Relaxed surfaces of LiAgF4 (I4/mcm)

Miller indices refer to the conventional cell with roughly a = 5.2 Å, c = 9.9 Å. A slab's termination, or an adsorbate's site, needn't be the most stable one. Unless it was free, the lattice is the bulk crystal's, which may come from another functional.

A (100) slab (8 Ag, 32 F and 8 Li atoms), relaxed in r2SCAN with the first 16 atoms held:
48
Lattice="5.291 0 0 0 10.0302 0 0 0 24.3019" pbc="T T F"
Ag 0 0 10.828
Li 2.646 2.508 10.828
Ag 0 5.015 10.828
Li 2.646 7.523 10.828
F 4.308 1.341 11.811
F 0.983 3.674 11.811
F 0.983 6.356 11.811
F 4.308 8.689 11.811
F 1.663 1.341 12.491
F 3.628 3.674 12.491
F 3.628 6.356 12.491
F 1.663 8.689 12.491
Ag 2.646 0 13.474
Li 0 2.508 13.474
Ag 2.646 5.015 13.474
Li 0 7.523 13.474
F 1.275 1.33 7.303
F 4.016 3.685 7.303
F 4.016 6.345 7.303
F 1.275 8.7 7.303
Ag 2.423 0 8.078
Ag 2.868 5.015 8.078
Li 0 2.508 8.379
Li 0 7.523 8.379
F 3.604 1.312 8.909
F 1.687 3.704 8.909
F 1.687 6.327 8.909
F 3.604 8.719 8.909
F 1.004 1.375 9.918
F 4.287 3.64 9.918
F 4.287 6.39 9.918
F 1.004 8.655 9.918
F 3.649 1.375 14.383
F 1.642 3.64 14.383
F 1.642 6.39 14.383
F 3.649 8.655 14.383
F 0.958 1.312 15.393
F 4.333 3.704 15.393
F 4.333 6.327 15.393
F 0.958 8.719 15.393
Li 2.646 2.508 15.922
Li 2.646 7.523 15.922
Ag 5.069 0 16.224
Ag 0.222 5.015 16.224
F 3.921 1.33 16.999
F 1.37 3.685 16.999
F 1.37 6.345 16.999
F 3.921 8.7 16.999

A (110) slab (12 Ag, 48 F and 12 Li atoms), relaxed in r2SCAN with the first 28 atoms held:
72
Lattice="7.4826 0 0 0 10.0302 0 0 0 25.624" pbc="T T F"
Li 0 2.508 10.941
Li 3.741 2.508 10.941
Li 0 7.523 10.941
Li 3.741 7.523 10.941
F 1.871 1.341 11.422
F 5.612 3.674 11.422
F 5.612 6.356 11.422
F 1.871 8.689 11.422
Ag 1.871 0 12.812
Ag 5.612 0 12.812
F 4.222 1.341 12.812
F 7.002 1.341 12.812
F 0.481 3.674 12.812
F 3.26 3.674 12.812
Ag 1.871 5.015 12.812
Ag 5.612 5.015 12.812
F 0.481 6.356 12.812
F 3.26 6.356 12.812
F 4.222 8.689 12.812
F 7.002 8.689 12.812
F 1.871 1.341 14.202
F 5.612 3.674 14.202
F 5.612 6.356 14.202
F 1.871 8.689 14.202
Li 0 2.508 14.683
Li 3.741 2.508 14.683
Li 0 7.523 14.683
Li 3.741 7.523 14.683
F 6.032 1.328 7.489
F 1.451 3.687 7.489
F 1.451 6.343 7.489
F 6.032 8.703 7.489
Li 0 2.508 7.709
Li 0 7.523 7.709
Ag 5.991 0 8.888
F 0.854 1.332 8.87
F 6.629 3.683 8.87
Ag 1.492 5.015 8.888
F 6.629 6.347 8.87
F 0.854 8.698 8.87
Ag 2.221 0 9.126
Ag 5.262 5.015 9.126
F 3.585 1.299 9.342
F 3.898 3.716 9.342
F 3.898 6.314 9.342
F 3.585 8.731 9.342
F 6.024 1.316 10.314
F 1.459 3.699 10.314
F 1.459 6.332 10.314
F 6.024 8.714 10.314
F 6.024 1.316 15.31
F 1.459 3.699 15.31
F 1.459 6.332 15.31
F 6.024 8.714 15.31
F 3.585 1.299 16.282
F 3.898 3.716 16.282
F 3.898 6.314 16.282
F 3.585 8.731 16.282
Ag 2.221 0 16.498
Ag 5.262 5.015 16.498
Ag 5.991 0 16.736
Ag 1.492 5.015 16.736
F 0.854 1.332 16.754
F 6.629 3.683 16.754
F 6.629 6.347 16.754
F 0.854 8.698 16.754
Li 0 2.508 17.915
Li 0 7.523 17.915
F 6.032 1.328 18.135
F 1.451 3.687 18.135
F 1.451 6.343 18.135
F 6.032 8.703 18.135

A (112) slab (8 Ag, 32 F and 8 Li atoms), relaxed in r2SCAN with the first 22 atoms held:
48
Lattice="6.2569 0 0 0 7.4826 0 0 0 27.228" pbc="T T F"
F 5.846 0.481 11.313
F 5.846 3.26 11.313
F 2.57 5.612 11.803
Li 3.793 0 12.115
Ag 0.664 1.871 12.115
Li 3.793 3.741 12.115
Ag 0.664 5.612 12.115
F 5.015 5.612 12.427
F 1.739 0.481 12.917
F 1.739 3.26 12.917
F 4.44 1.871 13.198
F 0.908 5.612 14.03
F 3.609 4.222 14.311
F 3.609 7.002 14.311
F 0.333 1.871 14.801
Li 1.555 0 15.113
Ag 4.684 1.871 15.113
Li 1.555 3.741 15.113
Ag 4.684 5.612 15.113
F 2.778 1.871 15.425
F 5.759 4.222 15.915
F 5.759 7.002 15.915
F 2.809 1.871 7.222
F 1.537 4.239 8.383
F 1.537 6.985 8.383
F 4.991 1.871 8.803
Ag 2.733 5.612 8.991
Ag 3.049 1.871 9.077
Li 6.129 0.27 9.306
Li 6.129 3.471 9.306
F 1.118 1.871 9.469
F 3.976 4.265 9.605
F 3.976 6.959 9.605
F 0.347 5.612 10.227
F 3.258 1.871 11.021
F 2.09 5.612 16.207
F 5 1.871 17.001
F 1.372 0.524 17.623
F 1.372 3.217 17.623
F 4.229 5.612 17.759
Li 5.475 4.011 17.922
Li 5.475 7.213 17.922
Ag 2.615 1.871 18.237
Ag 2.299 5.612 18.151
F 0.356 5.612 18.425
F 3.81 0.498 18.845
F 3.81 3.243 18.845
F 2.539 5.612 20.006

A (101) slab (12 Ag, 48 F and 12 Li atoms), relaxed in r2SCAN with the first 30 atoms held:
72
Lattice="6.2569 0 0 -1.7826 9.5896 0 0 0 28.4395" pbc="T T F"
F 0.787 3.636 11.636
F 3.024 8.431 11.636
Ag 5.138 3.441 11.88
Ag 1.119 8.236 11.88
F 3.232 3.246 12.123
F -0.787 8.041 12.123
F 1.826 0.983 12.725
F 4.063 5.778 12.725
Li 6.03 0.106 13.05
Li 2.01 4.901 13.05
F 5.382 2.243 13.375
F 1.363 7.038 13.375
F -0.044 4.775 13.976
F 2.193 9.569 13.976
Ag 2.901 1.566 14.22
Ag -1.119 6.36 14.22
F 1.826 3.152 14.463
F 4.063 7.946 14.463
F 0.42 0.888 15.065
F 2.657 5.683 15.065
Li -0.227 3.025 15.39
Li 2.01 7.82 15.39
F 3.976 2.149 15.715
F -0.044 6.943 15.715
F 4.807 4.68 16.316
F 0.787 9.475 16.316
Ag 2.901 4.485 16.56
Ag -1.119 9.28 16.56
F 0.995 4.29 16.803
F 3.232 9.085 16.803
F 5.712 2.151 6.559
F 1.228 6.843 7.12
F 1.202 0.484 7.773
Ag 0.775 2.375 7.872
F 3.264 5.142 8.046
Li 0.532 8.584 7.962
F 2.265 9.362 7.993
F 0.154 4.185 8.11
Li 4.561 3.987 8.68
Ag 1.844 6.192 8.805
F 2.075 2.629 9.272
Ag 5.219 0.268 9.413
F 4.688 2.136 9.393
F 4.074 8.029 9.371
F 0.422 7.276 9.504
F 4.904 4.705 10.435
F 2.755 0.023 10.526
F 2.442 5.866 10.629
F 0.094 0.857 10.889
Li 1.821 1.921 10.987
Li 4.121 6.858 10.974
Li 3.981 1.21 17.453
Li -0.101 5.863 17.466
F 5.708 2.274 17.55
F 1.578 6.855 17.81
F 3.047 3.109 17.913
F -0.884 8.016 18.005
F 3.598 5.445 18.936
F 1.115 0.995 19.047
Ag 0.583 2.864 19.026
F -0.054 4.692 19.068
F 3.727 0.502 19.168
Ag 2.176 6.529 19.635
Li -0.541 8.734 19.759
F 3.866 8.536 20.33
F 1.755 3.359 20.447
F 0.756 7.579 20.394
Li 3.488 4.137 20.477
Ag 5.028 0.756 20.567
F 4.601 2.647 20.666
F 2.792 5.878 21.319
F 0.09 0.98 21.881
